Relaxed structures from a DFT study of S substituting for Si at the coincidence interface of tetragonal WSi2(110) with Ta-terminated WC-type TaN(0001)

They can include metastable forms and reference structures, such as a clean host or a free molecule. Learned potentials proposed many of the starting structures, and made any amorphous part.

A periodic cell (N27SSi47Ta36W24), relaxed in r2SCAN with the first 30 atoms held:
135
Lattice="9.0291 0 0 4.4596 7.8509 0 -0.1231 0.2119 24.719" pbc="T T T"
Si 3.441 1.453 0.026
Si 12.507 6.702 0.018
N 5.983 5.327 20.612
N 1.55 2.692 20.703
N 4.555 2.67 20.68
N 7.56 2.696 20.681
N 3.017 5.288 20.718
N 9.033 5.284 20.68
N 4.517 7.924 20.723
N 7.547 7.917 20.694
N 10.522 7.92 20.73
Ta 7.423 4.5 22.035
Ta 6.108 1.781 22.132
Ta 4.52 4.399 22.071
Ta 9.045 6.99 22.148
Ta 6.052 7.072 22.096
Ta 3.102 1.817 22.225
Ta 9.1 1.89 22.154
Ta 10.508 4.349 22.18
Ta 12.052 7.009 22.234
Si 5.632 5.585 24.294
Si 10.167 2.918 24.442
Si 5.564 3.06 24.399
Si 10.132 5.704 24.447
Si 7.736 6.951 24.427
W 5.571 0.404 24.542
Si 7.836 1.638 24.463
W 3.317 4.338 24.533
W 1.064 0.369 24.561
W 7.966 4.25 24.55
Si 6.867 3.448 2.025
Si 4.594 4.752 2.046
Si 2.33 0.812 2.123
Si 6.86 0.832 2.062
W 4.612 2.149 2.083
W 9.122 2.125 2.09
Si 2.337 3.451 2.061
Si 9.104 4.747 2.052
W 6.841 6.053 2.071
W 11.337 6.061 2.096
Si 4.586 7.374 2.124
Si 9.078 7.369 2.062
Si 8.008 1.494 4.337
Si 10.233 2.787 4.343
W 3.466 4.1 4.346
W 7.981 4.1 4.347
Si 5.726 5.407 4.332
Si 7.953 6.706 4.322
W 1.236 0.171 4.364
W 5.749 0.177 4.353
Si 3.497 1.492 4.351
Si 5.731 2.791 4.353
Si 10.232 5.41 4.358
Si 12.463 6.709 4.358
Si 2.351 0.826 6.633
Si 6.877 0.83 6.607
W 4.607 2.142 6.627
W 9.129 2.14 6.628
Si 2.353 3.45 6.614
Si 6.874 3.449 6.626
Si 4.575 4.744 6.602
Si 9.099 4.746 6.62
W 6.84 6.066 6.596
W 11.363 6.056 6.632
Si 4.583 7.384 6.629
Si 9.105 7.38 6.61
Si 5.75 5.437 8.783
Si 7.95 6.705 8.838
W 1.24 0.186 8.895
W 5.77 0.172 8.875
Si 3.487 1.487 8.901
Si 8.013 1.494 8.937
Si 5.742 2.771 8.903
Si 10.253 2.801 8.905
W 7.981 4.115 8.877
Si 10.243 5.407 8.906
Si 12.479 6.748 8.9
W 3.498 4.107 8.956
Si 9.043 7.37 10.934
W 4.606 2.074 11.136
W 9.132 2.265 11.12
S 4.593 4.858 11.064
W 6.796 6.034 11.092
W 11.412 6.029 11.131
Si 2.363 3.383 11.225
Si 6.849 3.401 11.21
Si 9.058 4.856 11.247
Si 2.366 0.708 11.264
Si 6.891 0.757 11.305
Si 4.558 7.522 11.422
Ta 9.055 7.076 13.45
Ta 2.985 1.861 13.533
Ta 4.455 4.441 13.476
Ta 7.605 4.417 13.517
Ta 10.459 4.42 13.505
Ta 9.048 1.674 13.648
Ta 6.035 1.883 13.562
Ta 6.052 7.043 13.584
Ta 11.997 7.049 13.627
N 1.498 2.681 15.006
N 4.528 2.684 14.969
N 7.553 2.681 15.007
N 3.006 5.294 14.98
N 6.009 5.298 14.962
N 9.043 5.309 14.98
N 7.519 7.938 14.987
N 10.506 7.932 15.007
N 4.494 7.864 15.068
Ta 3.033 1.813 16.409
Ta 6.049 1.813 16.414
Ta 9.054 1.804 16.443
Ta 4.521 4.423 16.392
Ta 7.53 4.428 16.387
Ta 10.542 4.424 16.401
Ta 6.013 7.037 16.42
Ta 12.026 7.038 16.443
Ta 9.021 7.05 16.393
N 4.534 2.679 17.838
N 7.548 2.683 17.843
N 3.01 5.299 17.847
N 6.021 5.297 17.82
N 9.037 5.305 17.828
N 7.521 7.922 17.841
N 1.534 2.683 17.857
N 4.496 7.914 17.866
N 10.519 7.915 17.853
Ta 4.521 4.43 19.248
Ta 7.532 4.431 19.242
Ta 3.05 1.809 19.29
Ta 6.058 1.811 19.276
Ta 9.063 1.81 19.295
Ta 10.546 4.431 19.286
Ta 9.028 7.041 19.275
Ta 12.034 7.046 19.309
Ta 6.012 7.052 19.263

A periodic cell (N27SSi47Ta36W24), relaxed in r2SCAN with the first 30 atoms held:
135
Lattice="9.0291 0 0 4.4596 7.8509 0 -0.1231 0.2119 24.719" pbc="T T T"
Si 3.441 1.453 0.026
Si 12.507 6.702 0.018
N 5.983 5.327 20.612
N 1.55 2.692 20.703
N 4.555 2.67 20.68
N 7.56 2.696 20.681
N 3.017 5.288 20.718
N 9.033 5.284 20.68
N 4.517 7.924 20.723
N 7.547 7.917 20.694
N 10.522 7.92 20.73
Ta 7.423 4.5 22.035
Ta 6.108 1.781 22.132
Ta 4.52 4.399 22.071
Ta 9.045 6.99 22.148
Ta 6.052 7.072 22.096
Ta 3.102 1.817 22.225
Ta 9.1 1.89 22.154
Ta 10.508 4.349 22.18
Ta 12.052 7.009 22.234
Si 5.632 5.585 24.294
Si 10.167 2.918 24.442
Si 5.564 3.06 24.399
Si 10.132 5.704 24.447
Si 7.736 6.951 24.427
W 5.571 0.404 24.542
Si 7.836 1.638 24.463
W 3.317 4.338 24.533
W 1.064 0.369 24.561
W 7.966 4.25 24.55
Si 6.86 3.447 2.025
Si 4.586 4.751 2.045
Si 2.322 0.811 2.123
Si 6.851 0.83 2.063
W 4.604 2.149 2.085
W 9.113 2.124 2.091
Si 2.329 3.45 2.061
Si 9.096 4.746 2.053
W 6.834 6.052 2.072
W 11.329 6.059 2.096
Si 4.578 7.373 2.125
Si 9.07 7.368 2.062
Si 7.992 1.492 4.341
Si 10.217 2.784 4.341
W 3.451 4.099 4.349
W 7.967 4.097 4.349
Si 5.711 5.405 4.326
Si 7.938 6.704 4.329
W 1.221 0.169 4.366
W 5.734 0.175 4.354
Si 3.483 1.489 4.353
Si 5.717 2.788 4.353
Si 10.217 5.41 4.361
Si 12.448 6.708 4.358
Si 2.327 0.822 6.634
Si 6.856 0.826 6.617
W 4.597 2.125 6.629
W 9.104 2.135 6.635
Si 2.329 3.447 6.604
Si 6.851 3.446 6.625
Si 4.559 4.743 6.606
Si 9.076 4.742 6.625
W 6.816 6.061 6.597
W 11.335 6.07 6.637
Si 4.561 7.378 6.631
Si 9.09 7.38 6.61
Si 5.705 5.42 8.835
Si 7.908 6.695 8.783
W 1.224 0.179 8.895
Si 3.449 1.499 8.887
Si 7.99 1.491 8.944
Si 5.713 2.773 8.912
Si 10.229 2.799 8.912
W 3.448 4.091 8.871
W 7.95 4.116 8.881
Si 10.226 5.39 8.902
Si 12.459 6.729 8.921
W 5.72 0.151 8.966
Si 4.586 4.818 10.946
S 8.984 7.394 11.031
W 4.579 2.071 11.133
W 9.111 2.28 11.127
W 11.368 6.037 11.143
W 6.807 6.057 11.109
Si 2.438 3.442 11.247
Si 6.752 3.467 11.241
Si 9.053 4.798 11.22
Si 2.23 0.789 11.278
Si 6.982 0.812 11.313
Si 4.555 7.401 11.435
Ta 3.018 1.866 13.542
Ta 7.639 4.429 13.521
Ta 10.468 4.439 13.503
Ta 4.514 4.458 13.451
Ta 9.078 7.109 13.464
Ta 9.077 1.66 13.641
Ta 6.064 1.88 13.561
Ta 12.001 7.042 13.628
Ta 6.079 7.06 13.59
N 1.518 2.689 15.005
N 4.547 2.681 14.962
N 7.578 2.68 15.002
N 3.014 5.302 14.972
N 6.044 5.306 14.96
N 9.06 5.335 14.979
N 7.551 7.939 14.995
N 10.512 7.936 15.007
N 4.511 7.866 15.072
Ta 3.048 1.819 16.411
Ta 6.063 1.819 16.412
Ta 9.07 1.808 16.441
Ta 4.537 4.429 16.38
Ta 7.548 4.432 16.385
Ta 10.557 4.428 16.399
Ta 6.028 7.042 16.421
Ta 12.041 7.04 16.442
Ta 9.034 7.056 16.403
N 4.545 2.685 17.834
N 7.559 2.686 17.841
N 3.022 5.3 17.843
N 6.03 5.299 17.817
N 9.047 5.306 17.829
N 7.529 7.927 17.845
N 1.545 2.686 17.857
N 4.506 7.917 17.866
N 10.531 7.919 17.854
Ta 4.527 4.431 19.245
Ta 7.538 4.432 19.242
Ta 3.055 1.811 19.291
Ta 6.063 1.813 19.275
Ta 9.068 1.812 19.294
Ta 10.552 4.432 19.285
Ta 9.034 7.042 19.277
Ta 12.039 7.047 19.308
Ta 6.017 7.053 19.263

A periodic cell (N27SSi47Ta36W24), relaxed in r2SCAN with the first 30 atoms held:
135
Lattice="9.0291 0 0 4.4596 7.8509 0 -0.1231 0.2119 24.719" pbc="T T T"
Si 3.441 1.453 0.026
Si 12.507 6.702 0.018
N 5.983 5.327 20.612
N 1.55 2.692 20.703
N 4.555 2.67 20.68
N 7.56 2.696 20.681
N 3.017 5.288 20.718
N 9.033 5.284 20.68
N 4.517 7.924 20.723
N 7.547 7.917 20.694
N 10.522 7.92 20.73
Ta 7.423 4.5 22.035
Ta 6.108 1.781 22.132
Ta 4.52 4.399 22.071
Ta 9.045 6.99 22.148
Ta 6.052 7.072 22.096
Ta 3.102 1.817 22.225
Ta 9.1 1.89 22.154
Ta 10.508 4.349 22.18
Ta 12.052 7.009 22.234
Si 5.632 5.585 24.294
Si 10.167 2.918 24.442
Si 5.564 3.06 24.399
Si 10.132 5.704 24.447
Si 7.736 6.951 24.427
W 5.571 0.404 24.542
Si 7.836 1.638 24.463
W 3.317 4.338 24.533
W 1.064 0.369 24.561
W 7.966 4.25 24.55
Si 6.888 3.437 2.027
Si 4.618 4.743 2.044
Si 9.128 4.737 2.048
Si 2.354 0.8 2.126
Si 6.882 0.821 2.061
W 4.634 2.139 2.072
W 9.145 2.115 2.079
Si 2.36 3.44 2.064
W 6.864 6.043 2.061
W 11.359 6.049 2.09
Si 4.608 7.361 2.124
Si 9.098 7.358 2.066
W 5.789 0.156 4.336
Si 8.048 1.471 4.336
Si 5.775 2.77 4.349
Si 10.277 2.768 4.335
W 3.512 4.08 4.331
W 8.024 4.08 4.329
Si 5.768 5.387 4.332
Si 7.996 6.685 4.328
W 1.279 0.15 4.352
Si 3.54 1.471 4.352
Si 10.275 5.39 4.359
Si 12.508 6.69 4.357
Si 2.416 0.798 6.632
Si 6.943 0.799 6.608
W 4.682 2.108 6.612
W 9.194 2.099 6.597
Si 2.417 3.421 6.595
Si 6.937 3.418 6.608
Si 4.651 4.722 6.609
Si 9.162 4.716 6.617
W 6.898 6.043 6.584
W 11.422 6.039 6.607
Si 4.646 7.352 6.633
Si 9.166 7.352 6.611
W 8.1 4.082 8.79
Si 8.028 6.661 8.824
W 1.326 0.14 8.886
W 5.862 0.136 8.889
Si 3.58 1.45 8.908
Si 8.084 1.475 8.932
Si 5.843 2.762 8.897
Si 10.354 2.765 8.871
W 3.557 4.058 8.861
Si 5.843 5.352 8.862
Si 10.316 5.361 8.884
Si 12.567 6.679 8.913
Si 9.12 7.278 10.92
W 9.311 2.123 11.035
Si 4.731 4.714 10.956
W 6.888 6.072 11.1
Si 2.489 0.679 11.204
W 4.751 2.054 11.154
Si 2.533 3.357 11.23
Si 9.074 4.753 11.187
W 11.431 5.921 11.155
Si 6.943 0.568 11.326
Si 4.629 7.34 11.336
S 7.142 2.883 11.852
Ta 2.916 1.835 13.515
Ta 4.436 4.442 13.472
Ta 10.435 4.394 13.479
Ta 9.018 7.079 13.461
Ta 8.886 1.741 13.621
Ta 7.489 4.533 13.562
Ta 11.993 7.012 13.609
Ta 6.001 7.114 13.566
Ta 5.931 1.789 13.655
N 1.446 2.68 14.991
N 4.464 2.694 14.991
N 7.478 2.694 15.034
N 2.951 5.3 14.984
N 5.989 5.329 14.979
N 8.995 5.304 14.977
N 7.472 7.949 14.993
N 10.469 7.906 15.026
N 4.458 7.904 15.053
Ta 2.995 1.82 16.405
Ta 6.008 1.819 16.441
Ta 9.015 1.814 16.437
Ta 4.482 4.434 16.387
Ta 7.493 4.438 16.404
Ta 10.503 4.427 16.394
Ta 11.997 7.042 16.441
Ta 5.978 7.051 16.417
Ta 8.988 7.052 16.4
N 4.503 2.689 17.845
N 2.986 5.303 17.846
N 5.992 5.305 17.826
N 9.014 5.309 17.832
N 7.495 7.927 17.842
N 1.508 2.687 17.854
N 7.525 2.687 17.851
N 4.472 7.92 17.865
N 10.496 7.914 17.862
Ta 4.507 4.434 19.249
Ta 7.518 4.434 19.246
Ta 3.037 1.812 19.29
Ta 6.045 1.812 19.281
Ta 9.051 1.812 19.294
Ta 10.534 4.432 19.284
Ta 9.016 7.042 19.277
Ta 12.021 7.047 19.308
Ta 5.998 7.055 19.262

A periodic cell (N27SSi47Ta36W24), relaxed in r2SCAN with the first 30 atoms held:
135
Lattice="9.0291 0 0 4.4596 7.8509 0 -0.1231 0.2119 24.719" pbc="T T T"
Si 3.441 1.453 0.026
Si 12.507 6.702 0.018
N 5.983 5.327 20.612
N 1.55 2.692 20.703
N 4.555 2.67 20.68
N 7.56 2.696 20.681
N 3.017 5.288 20.718
N 9.033 5.284 20.68
N 4.517 7.924 20.723
N 7.547 7.917 20.694
N 10.522 7.92 20.73
Ta 7.423 4.5 22.035
Ta 6.108 1.781 22.132
Ta 4.52 4.399 22.071
Ta 9.045 6.99 22.148
Ta 6.052 7.072 22.096
Ta 3.102 1.817 22.225
Ta 9.1 1.89 22.154
Ta 10.508 4.349 22.18
Ta 12.052 7.009 22.234
Si 5.632 5.585 24.294
Si 10.167 2.918 24.442
Si 5.564 3.06 24.399
Si 10.132 5.704 24.447
Si 7.736 6.951 24.427
W 5.571 0.404 24.542
Si 7.836 1.638 24.463
W 3.317 4.338 24.533
W 1.064 0.369 24.561
W 7.966 4.25 24.55
Si 6.85 3.45 2.022
Si 4.578 4.754 2.047
Si 2.314 0.815 2.121
Si 6.844 0.834 2.061
W 9.104 2.126 2.079
W 4.597 2.152 2.075
Si 2.319 3.452 2.057
Si 9.087 4.75 2.052
W 6.823 6.054 2.059
W 11.319 6.061 2.086
Si 4.568 7.375 2.122
Si 9.059 7.37 2.06
W 1.205 0.173 4.349
W 5.716 0.181 4.334
Si 3.464 1.495 4.346
Si 7.976 1.496 4.335
Si 5.701 2.795 4.348
Si 10.201 2.791 4.336
W 3.436 4.104 4.331
W 7.949 4.104 4.331
Si 5.694 5.412 4.326
Si 7.922 6.71 4.322
Si 10.199 5.414 4.355
Si 12.432 6.714 4.353
Si 2.304 0.833 6.62
Si 6.834 0.835 6.597
W 4.564 2.136 6.608
W 9.078 2.147 6.603
Si 2.296 3.45 6.601
Si 6.83 3.452 6.615
Si 9.05 4.749 6.613
Si 4.533 4.753 6.591
W 6.799 6.066 6.584
W 11.306 6.072 6.607
Si 4.535 7.388 6.636
Si 9.055 7.383 6.601
W 1.158 0.174 8.826
W 3.402 4.103 8.844
Si 5.67 5.421 8.815
Si 7.858 6.734 8.831
W 5.717 0.181 8.867
Si 3.403 1.498 8.891
Si 7.954 1.499 8.922
Si 5.683 2.789 8.875
Si 10.198 2.767 8.95
W 7.919 4.117 8.856
Si 10.19 5.39 8.871
Si 12.445 6.732 8.907
Si 9.192 7.117 10.849
Si 4.564 4.768 10.912
W 4.568 2.139 11.085
W 8.971 2.29 11.137
W 6.764 6.021 11.074
W 11.384 6 11.147
Si 2.353 3.367 11.197
Si 6.743 3.444 11.203
Si 6.858 0.746 11.264
Si 9.037 4.779 11.284
Si 4.617 7.532 11.346
S 3.088 0.28 11.9
Ta 4.559 4.459 13.438
Ta 6.13 1.862 13.528
Ta 7.661 4.404 13.53
Ta 10.508 4.421 13.53
Ta 9.125 7.059 13.483
Ta 3.045 1.914 13.563
Ta 6.046 7.032 13.62
Ta 12.052 7.048 13.606
Ta 9.102 1.678 13.663
N 1.548 2.694 15.026
N 4.562 2.688 14.957
N 7.593 2.686 15.017
N 3.04 5.308 14.974
N 6.059 5.307 14.971
N 9.085 5.31 14.987
N 7.547 7.929 15.026
N 10.549 7.928 15.003
N 4.536 7.858 15.079
Ta 3.063 1.813 16.422
Ta 6.077 1.815 16.408
Ta 4.551 4.427 16.38
Ta 7.563 4.428 16.393
Ta 10.575 4.429 16.409
Ta 6.046 7.04 16.435
Ta 12.056 7.037 16.441
Ta 9.047 7.055 16.402
Ta 9.085 1.804 16.45
N 4.557 2.683 17.837
N 7.567 2.683 17.844
N 3.034 5.301 17.847
N 6.04 5.295 17.824
N 9.058 5.307 17.835
N 1.555 2.685 17.866
N 4.514 7.915 17.873
N 7.54 7.925 17.851
N 10.54 7.919 17.854
Ta 4.533 4.43 19.246
Ta 7.542 4.431 19.244
Ta 3.061 1.811 19.294
Ta 6.068 1.812 19.274
Ta 9.073 1.81 19.298
Ta 10.557 4.431 19.288
Ta 9.039 7.042 19.278
Ta 12.044 7.047 19.309
Ta 6.022 7.052 19.267

A periodic cell (N27SSi47Ta36W24), relaxed in r2SCAN with the first 30 atoms held:
135
Lattice="9.0291 0 0 4.4596 7.8509 0 -0.1231 0.2119 24.719" pbc="T T T"
Si 3.441 1.453 0.026
Si 12.507 6.702 0.018
N 5.983 5.327 20.612
N 1.55 2.692 20.703
N 4.555 2.67 20.68
N 7.56 2.696 20.681
N 3.017 5.288 20.718
N 9.033 5.284 20.68
N 4.517 7.924 20.723
N 7.547 7.917 20.694
N 10.522 7.92 20.73
Ta 7.423 4.5 22.035
Ta 6.108 1.781 22.132
Ta 4.52 4.399 22.071
Ta 9.045 6.99 22.148
Ta 6.052 7.072 22.096
Ta 3.102 1.817 22.225
Ta 9.1 1.89 22.154
Ta 10.508 4.349 22.18
Ta 12.052 7.009 22.234
Si 5.632 5.585 24.294
Si 10.167 2.918 24.442
Si 5.564 3.06 24.399
Si 10.132 5.704 24.447
Si 7.736 6.951 24.427
W 5.571 0.404 24.542
Si 7.836 1.638 24.463
W 3.317 4.338 24.533
W 1.064 0.369 24.561
W 7.966 4.25 24.55
Si 6.881 3.437 2.026
Si 4.61 4.743 2.045
Si 9.119 4.737 2.05
Si 2.346 0.801 2.122
Si 6.874 0.821 2.061
W 4.628 2.14 2.073
W 9.137 2.114 2.08
Si 2.351 3.44 2.062
W 6.856 6.043 2.061
W 11.35 6.048 2.089
Si 4.6 7.362 2.123
Si 9.091 7.358 2.064
W 1.264 0.15 4.349
W 5.776 0.156 4.336
Si 3.525 1.472 4.347
Si 8.034 1.474 4.336
Si 10.261 2.767 4.337
W 3.495 4.082 4.332
W 8.009 4.081 4.332
Si 5.754 5.387 4.33
Si 7.98 6.686 4.326
Si 5.761 2.772 4.35
Si 10.258 5.39 4.358
Si 12.49 6.69 4.354
Si 2.394 0.8 6.624
Si 6.92 0.803 6.605
W 4.659 2.11 6.603
W 9.163 2.116 6.602
Si 2.392 3.422 6.598
Si 6.918 3.421 6.622
Si 4.626 4.721 6.606
Si 9.139 4.714 6.623
W 6.886 6.026 6.587
W 11.4 6.038 6.617
Si 9.145 7.349 6.603
Si 4.622 7.354 6.616
W 1.327 0.164 8.804
Si 8.001 6.668 8.823
W 5.825 0.15 8.879
Si 3.537 1.445 8.88
Si 8.087 1.431 8.943
Si 5.792 2.752 8.89
Si 10.312 2.764 8.9
W 3.519 4.061 8.867
W 8.041 4.06 8.884
Si 5.776 5.421 8.856
Si 10.298 5.371 8.906
Si 12.557 6.693 8.9
Si 4.682 4.75 10.947
Si 9.094 7.3 10.919
W 4.617 2.084 11.136
W 9.206 2.187 11.107
W 6.941 5.946 11.091
Si 2.405 0.646 11.185
Si 2.46 3.443 11.232
Si 6.861 3.396 11.226
Si 9.13 4.803 11.232
W 11.428 6.043 11.153
Si 6.795 0.806 11.254
S 4.386 7.698 11.899
Ta 2.938 1.858 13.5
Ta 7.601 4.431 13.535
Ta 10.445 4.416 13.512
Ta 4.47 4.455 13.458
Ta 9.022 7.09 13.457
Ta 5.982 1.889 13.577
Ta 6.056 7.034 13.563
Ta 8.966 1.734 13.679
Ta 11.901 7.061 13.667
N 1.477 2.688 15.014
N 4.492 2.687 14.97
N 7.515 2.71 15.031
N 2.972 5.303 14.983
N 6.013 5.318 14.964
N 9.02 5.315 14.991
N 7.482 7.946 14.976
N 10.462 7.95 15.028
N 4.46 7.894 15.057
Ta 3.009 1.823 16.402
Ta 6.019 1.829 16.424
Ta 4.5 4.437 16.381
Ta 7.511 4.442 16.4
Ta 10.523 4.434 16.407
Ta 5.99 7.049 16.411
Ta 8.997 7.061 16.4
Ta 9.031 1.816 16.453
Ta 12.005 7.05 16.455
N 4.516 2.689 17.837
N 6.003 5.306 17.821
N 9.023 5.313 17.834
N 7.503 7.93 17.839
N 1.522 2.689 17.86
N 7.53 2.691 17.852
N 2.999 5.304 17.85
N 4.483 7.921 17.867
N 10.502 7.923 17.86
Ta 4.513 4.435 19.247
Ta 7.523 4.436 19.246
Ta 3.042 1.813 19.289
Ta 6.049 1.815 19.279
Ta 9.056 1.814 19.298
Ta 10.54 4.434 19.288
Ta 9.02 7.045 19.277
Ta 12.026 7.049 19.311
Ta 6.004 7.056 19.261

A periodic cell (N27SSi47Ta36W24), relaxed in r2SCAN with the first 30 atoms held:
135
Lattice="9.0291 0 0 4.4596 7.8509 0 -0.1231 0.2119 24.719" pbc="T T T"
Si 3.441 1.453 0.026
Si 12.507 6.702 0.018
N 5.983 5.327 20.612
N 1.55 2.692 20.703
N 4.555 2.67 20.68
N 7.56 2.696 20.681
N 3.017 5.288 20.718
N 9.033 5.284 20.68
N 4.517 7.924 20.723
N 7.547 7.917 20.694
N 10.522 7.92 20.73
Ta 7.423 4.5 22.035
Ta 6.108 1.781 22.132
Ta 4.52 4.399 22.071
Ta 9.045 6.99 22.148
Ta 6.052 7.072 22.096
Ta 3.102 1.817 22.225
Ta 9.1 1.89 22.154
Ta 10.508 4.349 22.18
Ta 12.052 7.009 22.234
Si 5.632 5.585 24.294
Si 10.167 2.918 24.442
Si 5.564 3.06 24.399
Si 10.132 5.704 24.447
Si 7.736 6.951 24.427
W 5.571 0.404 24.542
Si 7.836 1.638 24.463
W 3.317 4.338 24.533
W 1.064 0.369 24.561
W 7.966 4.25 24.55
Si 6.864 3.451 2.023
Si 4.593 4.755 2.047
Si 2.328 0.815 2.123
Si 6.858 0.835 2.061
W 9.12 2.129 2.086
W 4.61 2.152 2.079
Si 2.336 3.454 2.06
Si 9.102 4.75 2.05
W 6.84 6.056 2.068
W 11.335 6.063 2.092
Si 4.585 7.377 2.122
Si 9.075 7.372 2.063
W 5.746 0.182 4.346
Si 8.004 1.498 4.337
Si 5.728 2.796 4.349
Si 10.231 2.792 4.339
W 3.466 4.107 4.34
W 7.976 4.105 4.34
Si 5.724 5.414 4.334
Si 7.949 6.711 4.328
Si 12.463 6.717 4.35
W 1.233 0.176 4.358
Si 3.494 1.496 4.351
Si 10.23 5.417 4.355
Si 2.345 0.831 6.631
Si 6.875 0.837 6.609
W 4.604 2.14 6.619
W 9.132 2.135 6.616
Si 2.35 3.455 6.602
Si 6.866 3.454 6.622
Si 4.577 4.756 6.607
Si 9.088 4.751 6.597
W 6.83 6.087 6.603
W 11.356 6.072 6.619
Si 4.579 7.392 6.635
Si 9.1 7.388 6.612
W 7.95 4.11 8.799
Si 5.731 5.432 8.838
Si 10.239 5.41 8.819
Si 7.959 6.706 8.85
W 1.232 0.2 8.93
W 5.779 0.176 8.893
Si 3.483 1.494 8.896
Si 8.011 1.521 8.938
Si 5.733 2.791 8.895
Si 10.246 2.819 8.894
W 3.464 4.113 8.889
Si 12.48 6.738 8.931
Si 4.611 4.851 10.982
Si 9.051 7.446 10.963
W 4.604 2.108 11.13
W 9.128 2.401 11.128
W 6.908 6.016 11.103
Si 6.736 3.418 11.241
W 11.325 6.035 11.165
Si 2.329 0.738 11.273
Si 6.931 0.804 11.321
Si 2.5 3.429 11.262
S 9.078 4.84 11.38
Si 4.56 7.439 11.401
Ta 4.478 4.428 13.483
Ta 7.635 4.409 13.516
Ta 10.456 4.426 13.515
Ta 9.051 7.148 13.487
Ta 9.033 1.655 13.612
Ta 2.99 1.852 13.55
Ta 6.024 1.85 13.592
Ta 6.055 7.029 13.578
Ta 11.994 7.037 13.618
N 1.501 2.673 15.002
N 4.529 2.671 14.981
N 7.556 2.672 15
N 2.992 5.29 14.976
N 6.029 5.285 14.96
N 9.045 5.315 14.993
N 7.512 7.937 14.994
N 10.513 7.926 15.024
N 4.501 7.86 15.058
Ta 3.033 1.811 16.416
Ta 6.053 1.81 16.423
Ta 9.058 1.8 16.436
Ta 4.524 4.421 16.388
Ta 7.536 4.426 16.389
Ta 10.543 4.42 16.404
Ta 6.015 7.032 16.418
Ta 9.023 7.047 16.406
Ta 12.031 7.033 16.442
N 4.536 2.679 17.84
N 7.552 2.681 17.843
N 3.013 5.296 17.846
N 6.022 5.294 17.819
N 9.038 5.302 17.83
N 7.52 7.92 17.846
N 1.535 2.68 17.857
N 4.498 7.912 17.862
N 10.523 7.911 17.858
Ta 4.522 4.429 19.248
Ta 7.533 4.429 19.243
Ta 3.051 1.808 19.292
Ta 6.059 1.81 19.278
Ta 9.064 1.809 19.294
Ta 10.547 4.429 19.286
Ta 9.029 7.04 19.279
Ta 12.035 7.044 19.309
Ta 6.012 7.051 19.262

A periodic cell (N27SSi47Ta36W24), relaxed in r2SCAN with the first 30 atoms held:
135
Lattice="9.0291 0 0 4.4596 7.8509 0 -0.1231 0.2119 24.719" pbc="T T T"
Si 3.441 1.453 0.026
Si 12.507 6.702 0.018
N 5.983 5.327 20.612
N 1.55 2.692 20.703
N 4.555 2.67 20.68
N 7.56 2.696 20.681
N 3.017 5.288 20.718
N 9.033 5.284 20.68
N 4.517 7.924 20.723
N 7.547 7.917 20.694
N 10.522 7.92 20.73
Ta 7.423 4.5 22.035
Ta 6.108 1.781 22.132
Ta 4.52 4.399 22.071
Ta 9.045 6.99 22.148
Ta 6.052 7.072 22.096
Ta 3.102 1.817 22.225
Ta 9.1 1.89 22.154
Ta 10.508 4.349 22.18
Ta 12.052 7.009 22.234
Si 5.632 5.585 24.294
Si 10.167 2.918 24.442
Si 5.564 3.06 24.399
Si 10.132 5.704 24.447
Si 7.736 6.951 24.427
W 5.571 0.404 24.542
Si 7.836 1.638 24.463
W 3.317 4.338 24.533
W 1.064 0.369 24.561
W 7.966 4.25 24.55
Si 6.86 3.461 2.025
Si 4.589 4.766 2.046
Si 2.325 0.826 2.123
Si 6.854 0.845 2.06
W 9.117 2.138 2.079
W 4.608 2.163 2.074
Si 2.332 3.464 2.06
Si 9.098 4.761 2.051
W 6.835 6.066 2.062
W 11.329 6.073 2.088
Si 4.579 7.387 2.123
Si 9.069 7.381 2.062
W 5.736 0.201 4.333
Si 7.996 1.519 4.332
Si 5.721 2.817 4.349
Si 10.224 2.813 4.332
W 3.457 4.127 4.328
W 7.971 4.125 4.336
Si 5.715 5.432 4.332
Si 7.941 6.731 4.325
W 1.225 0.197 4.353
Si 3.486 1.517 4.352
Si 10.221 5.437 4.356
Si 12.453 6.736 4.355
Si 2.333 0.862 6.628
Si 6.86 0.869 6.588
W 4.589 2.184 6.601
W 9.112 2.17 6.611
Si 2.334 3.489 6.598
Si 6.854 3.485 6.626
Si 4.566 4.783 6.602
Si 9.084 4.784 6.614
W 6.818 6.103 6.59
W 11.35 6.093 6.604
Si 4.565 7.416 6.63
Si 9.086 7.414 6.61
W 5.713 0.209 8.784
Si 5.718 5.464 8.829
Si 7.944 6.755 8.839
W 1.216 0.228 8.914
Si 3.468 1.528 8.881
Si 7.99 1.546 8.895
Si 5.73 2.794 8.922
Si 10.243 2.856 8.893
W 3.443 4.158 8.864
W 7.972 4.153 8.864
Si 10.223 5.462 8.896
Si 12.446 6.8 8.912
Si 9.097 7.47 10.939
Si 4.61 4.811 10.954
W 4.546 2.188 11.127
W 9.162 2.318 11.106
W 6.856 6.066 11.088
W 11.376 6.155 11.146
Si 2.357 0.78 11.225
Si 2.428 3.484 11.222
Si 6.784 3.492 11.186
Si 9.088 4.883 11.238
Si 4.691 7.309 11.361
S 7.308 0.737 11.732
Ta 2.996 1.836 13.539
Ta 6.033 1.823 13.532
Ta 4.495 4.44 13.485
Ta 7.623 4.383 13.524
Ta 10.469 4.401 13.502
Ta 9.034 7.009 13.473
Ta 9.032 1.641 13.637
Ta 6.09 7.035 13.59
Ta 12.033 7.007 13.679
N 1.505 2.655 15.005
N 4.534 2.658 14.959
N 7.55 2.657 15.007
N 3.015 5.26 14.994
N 6.033 5.277 14.974
N 9.051 5.283 14.98
N 7.532 7.922 15.006
N 10.518 7.896 15.023
N 4.515 7.854 15.078
Ta 3.039 1.796 16.41
Ta 6.052 1.795 16.408
Ta 9.062 1.789 16.444
Ta 4.529 4.406 16.387
Ta 7.535 4.41 16.391
Ta 10.547 4.402 16.404
Ta 6.025 7.021 16.426
Ta 9.028 7.035 16.401
Ta 12.032 7.021 16.458
N 4.54 2.668 17.838
N 7.551 2.671 17.843
N 6.025 5.283 17.825
N 9.043 5.291 17.832
N 7.526 7.912 17.849
N 1.539 2.671 17.859
N 3.015 5.284 17.852
N 4.502 7.903 17.872
N 10.522 7.904 17.858
Ta 4.524 4.423 19.248
Ta 7.535 4.424 19.243
Ta 3.053 1.804 19.291
Ta 6.06 1.805 19.275
Ta 9.065 1.804 19.296
Ta 10.549 4.424 19.287
Ta 6.015 7.046 19.265
Ta 9.031 7.034 19.278
Ta 12.037 7.039 19.312
